Relaxed structures from a DFT study of these cases:
- an O vacancy with added N near the interface of amorphous HfO2 on amorphous InGa3Zn2O8
- an O vacancy near the interface of amorphous HfO2 on amorphous InGa3Zn2O8

They can include metastable forms and reference structures, such as a clean host or a free molecule. Learned potentials proposed many of the starting structures, and made any amorphous part.

A periodic cell (Ga30Hf40In10NO159Zn20, charge -1), relaxed in r2SCAN:
260
Lattice="11 0 0 0 11 0 0 0 25.96" pbc="T T T"
O 6.269 8.334 0.015
Ga 0.848 4.794 0.211
O 0.607 1.301 0.382
Ga 1.8 9.312 0.551
O 4.258 10.969 0.667
O 4.496 5.704 0.753
O 0.538 7.996 0.796
O 3.446 8.427 0.917
Zn 4.742 1.87 0.982
O 10.248 5.787 0.968
In 9.691 2.421 1.079
O 7.656 9.935 1.329
Zn 7.243 0.833 1.693
O 1.818 5.491 1.685
O 7.17 5.846 1.7
Zn 7.076 7.944 1.789
In 9.765 9.81 1.804
O 1.027 10.338 1.922
Ga 1.389 1.288 2.115
O 6.192 2.616 2.134
Zn 5.687 4.566 2.084
Ga 4.496 9.761 2.091
O 3.146 2.023 2.187
Ga 0.489 6.758 2.266
O 9.048 7.782 2.31
O 0.579 3.038 2.363
O 9.326 0.843 2.45
Ga 8.883 5.586 2.518
In 3.451 6.771 2.462
O 8.874 3.7 2.563
Zn 2.634 3.84 2.706
O 5.236 8.079 2.86
O 5.751 0.061 2.988
O 1.681 7.844 3.165
O 4.226 4.928 3.392
O 3.331 10.149 3.47
Zn 7.519 2.841 3.624
O 10.569 5.795 3.57
Zn 4.021 0.996 3.717
Ga 1.482 9.66 3.715
Ga 0.167 4.071 3.87
O 1.172 0.768 4.039
O 10.312 9.65 3.963
O 8.14 6.093 4.244
In 10.086 0.814 4.472
In 9.085 7.959 4.473
Ga 6.761 10.68 4.458
O 1.892 4.297 4.56
Ga 5.471 7.915 4.708
O 7.128 8.918 4.683
O 8.014 1.046 4.88
O 3.47 6.961 4.884
O 10.26 2.978 5.029
O 6.55 3.601 5.063
Ga 3.437 5.115 5.16
O 3.651 1.945 5.294
Ga 7.202 5.219 5.512
O 1.652 9.398 5.588
O 5.892 6.471 5.725
O 5.892 0.304 5.954
In 1.885 1.185 6.043
Ga 2.808 8.12 6.13
Zn 5.009 2.952 6.154
O 4.621 8.761 6.323
O 9.783 7.926 6.435
O 10.823 0.323 6.501
Ga 7.466 1.215 6.726
Zn 0.071 9.322 6.722
Ga 10.458 3.456 6.79
O 4.036 4.592 6.829
Ga 4.798 10.446 7.116
O 8.007 5.221 7.185
O 10.608 5.202 7.266
O 3.083 0.021 7.447
O 1.005 2.6 7.351
Zn 5.688 7.281 7.417
O 6.291 2.401 7.53
O 9.064 2.377 7.504
Ga 9.16 6.644 7.605
O 2.098 7.564 7.734
O 8.329 10.826 7.687
Ga 9.946 0.715 8.115
O 7.451 7.668 8.203
Zn 0.963 6.011 8.255
In 7.661 3.716 8.64
O 0.529 9.839 8.641
O 5.831 10.429 8.612
Ga 4.182 4.769 8.756
Ga 7.495 9.471 8.766
O 4.57 6.807 8.899
Zn 1.748 2.703 9.044
Ga 2.293 10.41 9.001
O 3.752 2.965 9.127
Zn 5.479 1.694 9.168
O 10.26 6.964 9.188
O 5.968 4.758 9.47
Ga 2.91 7.52 9.479
O 2.412 5.575 9.553
O 10.03 1.044 9.915
O 3.514 9.291 9.852
O 1.964 0.868 10.009
O 7.192 2.195 10.045
Ga 10.769 8.764 9.972
O 8.992 9.367 9.964
In 6.387 6.696 10.189
O 8.781 4.403 10.29
O 6.463 8.852 10.455
O 1.377 7.9 10.617
O 4.842 0.834 10.719
Ga 9.61 5.965 10.69
Ga 5.054 10.041 10.739
O 1.254 3.246 10.83
Ga 8.428 1.127 10.87
Zn 0.509 0.481 11.175
In 3.338 2.147 11.207
O 8.217 6.987 11.245
Ga 1.915 4.988 11.345
Ga 8.045 8.916 11.563
Zn 7.484 3.626 11.669
O 3.592 4.185 11.653
O 0.049 5.399 11.669
O 10.979 9.64 11.809
O 5.145 6.807 11.908
O 7.747 10.797 11.918
In 10.518 3.181 12.214
O 8.708 2.267 12.265
Ga 4.828 5.14 12.539
Ga 1.139 8.165 12.493
O 5.178 9.906 12.675
O 2.125 6.371 12.811
O 2.928 1.001 12.871
O 0.172 1.229 12.93
O 6.274 4.142 12.974
Zn 5.836 8.058 13.243
O 7.687 8.616 13.356
Zn 10.112 10.576 13.405
O 1.221 3.692 13.545
O 10.662 7.516 13.458
Zn 3.538 10.275 13.6
O 9.609 4.514 13.687
Hf 6.792 0.128 13.854
Hf 0.28 5.605 13.889
O 2.298 8.699 13.911
Hf 1.778 1.903 14.215
O 4.266 5.188 14.334
Zn 9.037 7.75 14.502
N 5.795 1.771 14.606
Hf 3.223 6.9 14.67
O 8.6 10.902 14.658
O 5.006 7.796 14.942
Hf 5.602 3.788 15.021
O 0.134 10.395 15.065
O 8.964 2.398 15.319
O 1.711 5.73 15.377
O 5.806 10.305 15.415
O 3.012 10.869 15.4
O 3.222 2.662 15.512
O 7.133 4.992 15.622
O 10.161 6.029 15.648
Hf 9.04 4.267 15.708
O 0.731 1.738 15.933
Hf 9.863 0.838 16.062
Hf 4.621 0.951 16.114
O 7.985 7.901 16.088
Hf 1.531 9.479 16.121
O 2.748 7.753 16.555
Hf 6.127 8.643 16.568
O 0.025 8.099 16.805
O 10.996 4.015 16.954
O 5.413 3.745 17.063
Hf 0.697 6.177 17.09
Hf 1.861 2.952 17.199
O 9.868 10.335 17.54
O 5.4 6.996 17.562
O 5.919 1.045 17.666
O 8.455 4.23 17.683
Hf 6.79 5.435 17.803
Hf 9.13 8.407 17.755
O 3.461 1.783 17.905
O 9.515 1.763 17.915
O 2.035 10.162 17.864
O 2.175 4.807 18.05
O 4.873 9.545 18.037
O 7.389 9.487 18.016
Hf 3.623 7.97 18.465
O 1.03 1.873 18.72
O 8.174 6.741 18.652
Hf 5.236 2.704 18.842
Hf 10.059 3.566 18.822
O 10.722 5.69 18.871
O 1.619 7.448 18.985
Hf 9.975 0.349 19.273
Hf 2.586 0.465 19.34
Hf 6.337 10.796 19.256
O 6.03 4.623 19.454
O 10.095 8.342 19.567
O 3.805 6.383 19.727
O 6.876 1.978 19.83
O 4.561 0.843 20.027
Hf 1.735 5.559 19.953
O 3.149 9.343 20.108
O 8.819 4.436 20.209
O 0.699 10.723 20.175
O 8.287 10.714 20.152
O 4.108 3.356 20.445
O 0.648 3.894 20.384
Hf 9.413 6.404 20.404
O 9.761 2.027 20.495
Hf 0.922 8.71 20.525
O 6.079 9.647 20.997
O 2.3 1.527 21.197
Hf 4.715 5.222 21.194
Hf 7.628 3.16 21.257
O 0.369 6.727 21.27
O 8.018 7.602 21.312
Hf 0.493 2.248 21.515
O 2.619 5.516 21.778
Hf 8.061 9.539 21.828
Hf 4.301 8.958 21.879
O 10.224 9.414 21.94
Hf 4.167 1.928 22.003
O 6.622 4.814 21.983
O 5.255 7.094 22.043
O 2.226 8.372 22.183
O 9.111 5.622 22.437
O 6.189 2.068 22.505
O 4.164 10.883 22.53
O 4.215 3.905 22.911
Hf 7.212 6.586 22.928
O 8.659 2.752 22.968
O 0.428 3.42 23.137
Hf 1.585 6.686 23.086
O 0.377 0.881 23.245
O 7.198 8.612 23.522
O 8.627 10.697 23.502
Hf 10.619 10.097 23.741
Hf 9.614 4.336 23.883
O 3.14 1.659 24.037
O 0.265 8.14 23.964
O 4.252 8.861 24.025
Hf 7.073 2.144 24.389
O 3.075 6.307 24.419
O 0.286 5.736 24.536
O 5.772 5.893 24.478
Hf 3.891 10.806 24.559
O 6.037 0.248 24.684
Hf 1.234 2.133 24.653
O 8.477 6.459 24.709
Hf 4.11 4.426 24.783
O 1.896 10.236 24.949
O 8.006 3.853 25.096
Hf 7.461 9.903 25.154
O 5.395 2.955 25.397
Hf 10.156 7.305 25.407
Hf 4.62 7.394 25.357
O 10.649 3.456 25.532
O 2.305 3.771 25.488
O 9.57 9.364 25.528
Zn 7.179 5.419 25.812
O 8.176 1.224 25.884

A periodic cell (Ga30Hf40In10NO159Zn20, charge +4, net moment 1 μB), relaxed in HSE06:
260
Lattice="11 0 0 0 11 0 0 0 25.96" pbc="T T T"
O 6.334 8.373 0
Ga 0.824 4.845 0.272
O 0.637 1.345 0.368
O 4.421 5.855 0.617
Ga 1.819 9.35 0.564
O 4.309 0.029 0.672
O 0.615 7.98 0.786
O 3.491 8.513 0.874
O 10.251 5.831 0.98
Zn 4.807 1.931 1.063
In 9.731 2.438 1.117
O 7.69 9.976 1.336
O 1.839 5.494 1.718
Zn 7.281 0.839 1.76
O 7.146 5.81 1.797
Zn 7.071 7.956 1.819
In 9.772 9.847 1.859
O 1.018 10.359 1.927
Ga 1.421 1.298 2.124
Ga 4.511 9.781 2.095
O 3.168 2.041 2.19
O 6.312 2.522 2.232
Ga 0.557 6.785 2.302
O 9.049 7.809 2.284
O 0.608 3.038 2.371
In 3.516 6.76 2.408
O 9.347 0.88 2.504
Ga 8.925 5.612 2.53
O 8.942 3.727 2.586
Zn 2.651 3.841 2.738
Zn 5.982 4.423 2.668
O 5.231 8.077 2.863
O 5.769 0.013 3.024
O 1.781 7.869 3.129
O 4.242 4.929 3.385
O 3.344 10.186 3.454
O 10.621 5.815 3.566
Zn 4.079 1.008 3.697
Zn 7.789 2.705 3.749
Ga 1.542 9.661 3.719
Ga 0.183 4.079 3.869
O 10.321 9.64 3.979
O 1.207 0.762 4.055
O 8.22 6.1 4.27
In 10.14 0.778 4.511
In 9.079 7.976 4.475
Ga 6.759 10.641 4.494
O 1.908 4.273 4.6
Ga 5.458 7.882 4.718
O 7.123 8.882 4.676
O 6.547 3.72 4.839
O 8.047 0.991 4.945
O 3.514 6.922 4.891
O 10.267 2.967 5.018
Ga 3.46 5.087 5.183
O 3.746 1.98 5.26
Ga 7.253 5.245 5.514
O 1.667 9.322 5.582
O 5.933 6.465 5.74
O 5.938 0.212 6.033
In 1.978 1.242 5.986
Zn 5.125 2.963 6.099
Ga 2.816 8.054 6.127
O 9.763 7.902 6.437
O 4.625 8.696 6.383
O 10.871 0.295 6.502
Zn 0.066 9.29 6.663
Ga 7.481 1.103 6.793
Ga 10.529 3.401 6.779
O 4.12 4.556 6.858
O 7.983 5.213 7.218
Ga 4.797 10.372 7.161
O 1.093 2.583 7.327
O 10.583 5.131 7.32
O 3.098 0.042 7.395
Zn 5.717 7.234 7.447
O 9.144 2.323 7.507
O 6.365 2.399 7.495
Ga 9.18 6.618 7.601
O 2.135 7.421 7.713
O 8.357 10.784 7.812
Ga 10.01 0.662 8.097
Zn 1 5.909 8.228
O 7.458 7.636 8.282
In 7.785 3.636 8.579
O 0.491 9.795 8.634
O 5.825 10.421 8.688
Ga 4.274 4.678 8.788
Ga 7.511 9.413 8.863
Ga 2.263 10.341 8.879
Zn 1.886 2.601 9.005
O 4.661 6.629 8.978
Zn 5.479 1.586 9.196
O 3.867 2.894 9.207
O 10.276 6.938 9.185
Ga 2.925 7.412 9.441
O 3.537 9.185 9.549
O 2.465 5.487 9.578
O 6.15 4.59 9.716
O 10.105 1.047 9.9
O 7.254 2.035 9.928
O 2.057 0.756 9.996
Ga 10.79 8.692 9.97
O 9.019 9.357 10.101
O 8.954 4.248 10.322
In 6.42 6.636 10.271
O 6.489 8.819 10.549
O 1.411 7.86 10.629
Ga 4.937 9.917 10.645
Ga 8.484 0.971 10.723
Ga 9.655 5.92 10.652
O 1.282 3.163 10.762
O 4.908 0.744 10.893
Zn 0.579 0.393 11.128
O 8.271 6.906 11.239
In 3.326 2.001 11.295
Zn 7.164 3.595 11.314
Ga 1.984 4.863 11.332
O 0.122 5.345 11.62
Ga 8.059 8.825 11.672
O 3.595 4.015 11.787
In 10.424 3.227 11.88
O 0.078 9.595 11.884
O 7.891 10.812 12.026
O 5.444 6.398 12.11
O 8.512 2.315 12.159
O 4.493 9.268 12.33
Ga 1.117 8.046 12.5
O 10.865 1.254 12.711
Ga 4.866 4.824 12.742
O 2.208 6.294 12.856
O 2.622 0.981 12.964
O 6.165 3.456 13.086
Zn 5.752 8.031 13.177
O 10.574 7.358 13.342
O 1.195 3.624 13.441
O 7.667 8.401 13.423
Zn 3.39 10.251 13.422
Zn 10.192 10.471 13.39
Hf 7.541 1.25 13.515
O 9.646 4.361 13.632
Hf 0.315 5.516 13.806
O 1.994 8.516 14.141
Hf 1.261 1.824 14.182
Zn 8.866 7.296 14.461
N 5.7 0.778 14.627
O 4.48 5.082 14.572
O 8.617 10.98 14.57
Hf 3.193 6.845 14.719
O 4.927 7.92 14.963
O 4.967 1.766 15.147
O 0.252 10.848 15.138
O 7.771 2.491 15.186
Hf 5.966 3.788 15.21
O 10.491 2.316 15.312
O 3.054 10.482 15.282
O 7.356 5.172 15.36
O 1.684 5.663 15.379
O 5.644 10.723 15.39
Hf 9.257 4.011 15.609
O 10.115 5.932 15.566
O 2.377 2.099 15.885
Hf 9.575 0.805 16.125
Hf 1.464 9.49 16.082
O 7.824 7.673 16.274
Hf 6.029 8.795 16.467
O 2.606 7.708 16.648
Hf 3.918 0.524 16.716
O 10.883 8.152 16.737
O -0.001 4.058 17.026
Hf 0.648 6.252 17.043
O 5.73 4.142 17.272
Hf 7.116 5.903 17.321
Hf 1.746 3.105 17.464
O 8.513 4.449 17.497
O 5.454 7.214 17.6
O 10.016 10.438 17.564
O 5.717 1.09 17.718
O 4.634 9.677 17.657
O 2.22 10.613 17.666
Hf 9.089 8.549 17.831
O 9.289 1.883 17.861
O 7.353 9.735 17.874
O 2.174 4.998 18.066
O 3.394 2.043 18.21
Hf 3.604 7.995 18.507
O 0.79 1.845 18.672
O 8.174 6.905 18.706
Hf 5.281 2.774 18.788
Hf 9.917 3.703 18.847
O 10.673 5.824 18.844
O 1.609 7.625 19.048
Hf 10.075 0.561 19.262
Hf 6.481 0.036 19.375
Hf 2.612 0.539 19.575
O 10.046 8.465 19.583
O 6.931 2.158 19.798
O 3.797 6.442 19.799
Hf 1.655 5.713 19.966
O 3.25 9.513 20.026
O 4.624 0.987 20.118
O 8.611 4.57 20.079
O 0.598 3.986 20.245
O 0.755 10.806 20.199
O 8.388 10.849 20.157
O 4.568 3.654 20.444
Hf 9.365 6.479 20.441
O 9.743 2.196 20.508
Hf 0.828 8.796 20.637
O 6.148 9.806 20.98
O 2.337 1.869 21.133
O 0.3 6.821 21.288
Hf 7.618 3.304 21.394
O 8.061 7.708 21.35
Hf 4.529 5.434 21.51
Hf 0.464 2.441 21.588
O 6.551 4.995 21.821
O 2.459 5.523 21.8
Hf 4.324 9.119 21.908
Hf 8.146 9.642 21.883
O 10.291 9.512 21.982
Hf 4.222 2.083 22.08
O 5.254 7.275 22.098
O 2.26 8.422 22.114
O 9.031 5.579 22.379
O 4.135 0.04 22.522
O 6.214 2.216 22.537
O 8.65 2.865 23.048
O 4.16 4.011 22.992
Hf 7.237 6.678 22.966
O 0.423 0.998 23.207
O 0.409 3.576 23.154
Hf 1.549 6.775 23.159
O 7.29 8.691 23.535
O 8.709 10.768 23.535
Hf 10.701 10.2 23.827
O 3.147 1.758 24.047
Hf 9.568 4.474 24.01
O 0.263 8.218 23.987
O 4.269 9.013 23.999
O 3.13 6.417 24.302
O 5.818 5.965 24.441
Hf 7.084 2.214 24.489
O 0.279 5.82 24.576
Hf 3.898 10.921 24.61
O 6.063 0.319 24.661
Hf 1.24 2.238 24.678
O 8.533 6.421 24.693
Hf 4.108 4.528 24.941
O 1.884 10.294 24.95
O 7.995 3.908 25.2
Hf 7.505 10.001 25.198
Hf 4.658 7.512 25.32
O 5.39 3.026 25.448
O 2.286 3.865 25.504
Hf 10.156 7.387 25.476
O 10.646 3.501 25.552
O 9.628 9.441 25.567
O 8.205 1.247 25.894
Zn 7.104 5.458 25.898

A periodic cell (Ga30Hf40In10NO159Zn20, charge +3), relaxed in HSE06:
260
Lattice="11 0 0 0 11 0 0 0 25.96" pbc="T T T"
O 6.337 8.377 0.002
Ga 0.832 4.862 0.248
O 0.639 1.351 0.368
O 4.418 5.863 0.61
Ga 1.817 9.361 0.562
O 4.312 0.032 0.669
O 0.611 7.992 0.784
O 3.487 8.518 0.87
O 10.255 5.847 0.972
Zn 4.806 1.933 1.062
In 9.739 2.441 1.118
O 7.692 9.98 1.336
O 1.834 5.492 1.71
Zn 7.286 0.843 1.765
O 7.139 5.809 1.802
Zn 7.062 7.958 1.823
In 9.763 9.843 1.868
O 1.008 10.36 1.932
Ga 1.411 1.293 2.132
Ga 4.503 9.781 2.093
O 3.159 2.036 2.189
O 6.309 2.516 2.239
Ga 0.549 6.78 2.295
O 9.031 7.801 2.307
O 0.595 3.025 2.387
In 3.511 6.755 2.401
O 9.342 0.883 2.517
Ga 8.917 5.618 2.537
O 8.934 3.731 2.579
Zn 2.633 3.836 2.729
Zn 5.981 4.415 2.674
O 5.219 8.075 2.864
O 5.761 0.008 3.024
O 1.773 7.866 3.121
O 4.233 4.918 3.376
O 3.33 10.187 3.449
O 10.615 5.807 3.562
Zn 4.072 1.006 3.7
Ga 1.531 9.655 3.723
Zn 7.804 2.704 3.765
Ga 0.162 4.068 3.881
O 10.301 9.633 3.984
O 1.191 0.755 4.071
O 8.218 6.077 4.292
In 10.124 0.758 4.536
In 9.061 7.965 4.495
Ga 6.741 10.633 4.501
O 1.893 4.261 4.588
Ga 5.439 7.874 4.721
O 7.105 8.873 4.677
O 6.544 3.701 4.852
O 3.497 6.906 4.885
O 8.03 0.976 4.963
O 10.217 2.959 5.019
Ga 3.449 5.069 5.175
O 3.734 1.983 5.256
Ga 7.242 5.227 5.538
O 1.633 9.3 5.577
O 5.922 6.455 5.737
O 5.907 0.2 6.032
In 1.963 1.26 5.994
Zn 5.119 2.947 6.115
Ga 2.785 8.033 6.121
O 4.593 8.685 6.369
O 10.838 0.293 6.539
O 9.742 7.886 6.453
Zn 0.045 9.28 6.684
Ga 7.454 1.074 6.814
Ga 10.465 3.383 6.79
O 4.109 4.542 6.841
O 7.954 5.173 7.248
Ga 4.764 10.356 7.163
O 1.066 2.614 7.3
O 10.538 5.12 7.3
O 3.061 0.029 7.379
Zn 5.684 7.22 7.446
O 6.337 2.361 7.527
O 9.104 2.302 7.551
Ga 9.135 6.604 7.619
O 2.074 7.411 7.694
O 8.325 10.743 7.816
Ga 9.957 0.625 8.149
Zn 0.951 5.885 8.221
O 7.433 7.617 8.261
In 7.728 3.608 8.647
O 0.443 9.781 8.653
O 5.799 10.399 8.68
Ga 4.249 4.666 8.777
Ga 7.483 9.381 8.88
Ga 2.22 10.344 8.871
Zn 1.81 2.622 9
O 4.597 6.635 8.95
Zn 5.449 1.573 9.213
O 3.805 2.885 9.184
O 10.229 6.886 9.207
Ga 2.872 7.398 9.424
O 2.406 5.467 9.549
O 3.491 9.175 9.507
O 6.07 4.591 9.646
O 1.995 0.771 9.962
O 10.003 1 9.958
O 7.203 2.032 10.02
Ga 10.769 8.654 9.994
O 8.997 9.286 10.125
In 6.344 6.602 10.267
O 8.885 4.184 10.43
O 6.446 8.789 10.524
O 1.387 7.832 10.626
Ga 4.882 9.887 10.622
Ga 9.598 5.881 10.685
O 4.815 0.717 10.85
O 1.191 3.156 10.755
Ga 8.405 0.948 10.86
Zn 0.54 0.396 11.113
In 3.28 2.043 11.242
O 8.189 6.847 11.238
Ga 1.902 4.858 11.307
Zn 7.193 3.504 11.48
O 0.076 5.344 11.632
O 3.527 4.055 11.749
Ga 8.007 8.767 11.68
O 0.122 9.594 11.892
In 10.34 3.184 11.959
O 5.283 6.474 12.055
O 7.818 10.698 12.077
O 4.413 9.29 12.31
O 8.431 2.15 12.353
Ga 1.148 8.055 12.524
O 10.907 1.239 12.731
Ga 4.753 4.905 12.735
O 2.174 6.325 12.862
O 2.671 1.114 12.978
O 6.095 3.647 13.067
Zn 5.671 8.06 13.146
O 10.535 7.377 13.317
O 1.16 3.668 13.434
O 7.591 8.336 13.418
Zn 10.322 10.441 13.437
Zn 3.849 10.649 13.457
O 9.602 4.386 13.622
Hf 7.482 0.927 13.753
Hf 0.292 5.545 13.809
Hf 1.287 1.872 14.181
O 1.921 8.467 14.237
N 5.428 0.734 14.293
Zn 8.841 7.291 14.444
O 4.427 5.112 14.583
Hf 3.195 6.864 14.745
O 8.821 10.791 14.689
O 4.935 7.946 14.965
O 4.96 1.79 15.127
Hf 5.942 3.752 15.143
O 6.143 10.796 15.137
O 7.724 2.458 15.153
O 0.42 10.916 15.177
O 10.48 2.334 15.286
O 7.354 5.155 15.35
O 3.234 10.417 15.305
O 1.676 5.668 15.38
Hf 9.214 3.982 15.587
O 10.105 5.91 15.573
O 2.377 2.103 15.906
Hf 1.583 9.484 16.056
Hf 9.732 0.761 16.165
O 7.858 7.696 16.244
Hf 6.092 8.886 16.371
Hf 3.983 0.612 16.681
O 2.676 7.706 16.68
O 10.933 8.152 16.728
O 0.01 4.041 17.039
Hf 0.639 6.242 17.022
O 5.729 4.171 17.259
Hf 7.111 5.919 17.275
Hf 1.77 3.119 17.488
O 8.51 4.436 17.494
O 5.506 7.276 17.569
O 4.746 9.743 17.623
O 10.138 10.418 17.62
O 5.763 1.13 17.697
O 2.319 10.65 17.666
Hf 9.13 8.548 17.803
O 7.436 9.772 17.843
O 9.339 1.857 17.877
O 2.19 5.019 18.057
O 3.442 2.087 18.209
Hf 3.698 8.022 18.484
O 0.836 1.835 18.689
O 8.207 6.906 18.672
Hf 5.332 2.81 18.767
Hf 9.921 3.705 18.832
O 10.697 5.838 18.843
O 1.669 7.661 19.075
Hf 6.511 0.042 19.334
Hf 10.116 0.556 19.296
Hf 2.666 0.538 19.549
O 10.061 8.461 19.586
O 6.973 2.173 19.79
O 3.854 6.448 19.772
Hf 1.688 5.743 19.941
O 3.352 9.529 20.011
O 4.668 1.002 20.107
O 8.633 4.581 20.081
O 0.633 4.003 20.226
O 0.815 10.803 20.21
O 8.406 10.863 20.16
O 4.614 3.665 20.44
Hf 9.38 6.492 20.42
O 9.78 2.21 20.522
Hf 0.841 8.796 20.624
O 6.177 9.814 20.961
O 2.379 1.884 21.124
O 0.315 6.827 21.289
O 8.075 7.715 21.347
Hf 7.645 3.31 21.39
Hf 4.556 5.446 21.489
Hf 0.514 2.473 21.568
O 6.575 5.003 21.825
O 2.49 5.549 21.78
Hf 4.358 9.135 21.889
Hf 8.152 9.652 21.872
O 10.294 9.535 21.974
Hf 4.254 2.092 22.058
O 5.277 7.285 22.093
O 2.284 8.439 22.098
O 9.05 5.589 22.38
O 4.168 0.052 22.519
O 6.242 2.224 22.539
O 4.176 4.019 22.98
Hf 7.253 6.685 22.96
O 8.668 2.871 23.054
Hf 1.567 6.795 23.137
O 0.437 1.01 23.2
O 0.432 3.588 23.153
O 7.296 8.701 23.533
O 8.71 10.782 23.534
Hf 10.703 10.22 23.813
O 3.158 1.764 24.045
Hf 9.581 4.48 24.002
O 0.279 8.236 23.975
O 4.278 9.021 23.995
O 3.139 6.423 24.293
O 5.827 5.974 24.44
Hf 7.099 2.224 24.488
O 0.294 5.836 24.563
Hf 3.908 10.928 24.602
O 6.074 0.329 24.668
Hf 1.252 2.24 24.675
O 8.541 6.433 24.693
Hf 4.119 4.534 24.926
O 1.893 10.309 24.952
O 8.003 3.921 25.196
Hf 7.511 10.004 25.194
Hf 4.66 7.519 25.311
O 5.399 3.033 25.449
O 2.297 3.874 25.496
Hf 10.169 7.399 25.456
O 10.657 3.512 25.552
O 9.63 9.447 25.562
O 8.217 1.258 25.9
Zn 7.112 5.468 25.898
